Relaxed structures: Pm-3m CoGa(111) on P21/c La2Si2O7(001)

7 cells of CoGa(111) on 2 of La2Si2O7(001), with [12-3] along [110]; the film is strained by +2.2% and −4.8% in the plane and +1.3% along its normal. The learned potential PET-MAD placed the film on the substrate, for up to three pairs of terminations. DFT then relaxed up to 6 Å on each side of the interface, with the rest of the substrate held and the rest of the film rigid, and the same atoms of each slab alone.

The strained slab of Pm-3m CoGa(111) alone (56 Co and 56 Ga atoms), relaxed in r2SCAN+rVV10:
112
Lattice="5.4243 8.7458 0 -5.4243 8.7458 0 0 0 25.6" pbc="T T F"
Ga 0.009 3.707 6.646
Ga -3.091 6.206 6.646
Ga 0.784 7.455 6.646
Ga 4.659 8.704 6.646
Ga -2.315 9.954 6.646
Ga 1.559 11.203 6.646
Ga -1.54 13.702 6.646
Co 0.807 1.615 7.603
Co -2.293 4.114 7.603
Co 1.582 5.363 7.603
Co -1.518 7.862 7.603
Co 2.357 9.111 7.603
Co -0.743 11.61 7.603
Co 0.032 15.358 7.603
Ga -0.716 5.763 8.227
Ga 3.158 7.012 8.226
Ga -3.816 8.261 8.227
Ga 0.059 9.511 8.227
Ga 3.933 10.76 8.227
Ga -3.041 12.01 8.227
Ga 0.834 13.259 8.227
Co 0.053 3.684 9.224
Co -3.047 6.183 9.224
Co 0.828 7.433 9.224
Co 4.702 8.682 9.224
Co -2.272 9.931 9.224
Co 1.603 11.181 9.224
Co -1.497 13.68 9.224
Ga 0.86 1.585 9.994
Ga -2.239 4.084 9.994
Ga 1.635 5.333 9.994
Ga -1.464 7.832 9.994
Ga 2.41 9.081 9.994
Ga -0.69 11.58 9.994
Ga 0.085 15.328 9.994
Co -0.679 5.743 10.853
Co 3.196 6.993 10.853
Co -3.779 8.242 10.853
Co 0.096 9.492 10.853
Co 3.97 10.741 10.853
Co -3.004 11.99 10.853
Co 0.871 13.24 10.853
Ga 0.117 3.65 11.654
Ga -2.982 6.149 11.654
Ga 0.892 7.398 11.654
Ga 4.767 8.648 11.654
Ga -2.207 9.897 11.654
Ga 1.667 11.146 11.654
Ga -1.432 13.645 11.654
Co 0.912 1.557 12.492
Co -2.187 4.056 12.492
Co 1.687 5.305 12.492
Co -1.413 7.804 12.492
Co 2.462 9.053 12.492
Co -0.638 11.552 12.492
Co 0.137 15.3 12.492
Ga -0.638 5.722 13.321
Ga 3.237 6.971 13.321
Ga -3.737 8.22 13.321
Ga 0.137 9.47 13.321
Ga 4.012 10.719 13.321
Ga -2.962 11.969 13.321
Ga 0.912 13.218 13.321
Co 0.166 3.628 14.119
Co -2.933 6.126 14.119
Co 0.941 7.376 14.119
Co 4.816 8.625 14.119
Co -2.158 9.875 14.119
Co 1.716 11.124 14.119
Co -1.383 13.623 14.119
Ga -2.137 4.037 14.975
Ga 1.738 5.286 14.975
Ga -1.362 7.785 14.975
Ga 2.513 9.035 14.975
Ga -4.462 10.284 14.975
Ga -0.587 11.533 14.975
Ga 0.188 15.282 14.975
Co -0.561 5.693 15.76
Co 3.313 6.943 15.76
Co -3.661 8.192 15.76
Co 0.214 9.441 15.76
Co 4.088 10.691 15.76
Co -2.886 11.94 15.76
Co 0.989 13.19 15.76
Ga 0.228 3.605 16.588
Ga -2.871 6.104 16.588
Ga 1.003 7.353 16.588
Ga 4.878 8.603 16.588
Ga -2.096 9.852 16.588
Ga 1.778 11.101 16.588
Ga -1.321 13.6 16.588
Co -2.061 4.006 17.414
Co 1.813 5.255 17.414
Co -1.286 7.754 17.414
Co 2.588 9.004 17.414
Co -4.386 10.253 17.414
Co -0.511 11.502 17.414
Co 0.264 15.25 17.414
Ga -0.5 5.666 18.391
Ga 3.375 6.915 18.391
Ga -3.599 8.165 18.391
Ga 0.275 9.414 18.391
Ga 4.15 10.664 18.391
Ga -2.824 11.913 18.391
Ga 1.05 13.162 18.391
Co 0.337 3.548 18.882
Co -2.763 6.046 18.882
Co 1.112 7.296 18.882
Co 4.986 8.545 18.882
Co -1.988 9.795 18.882
Co 1.887 11.044 18.882
Co -1.213 13.543 18.882
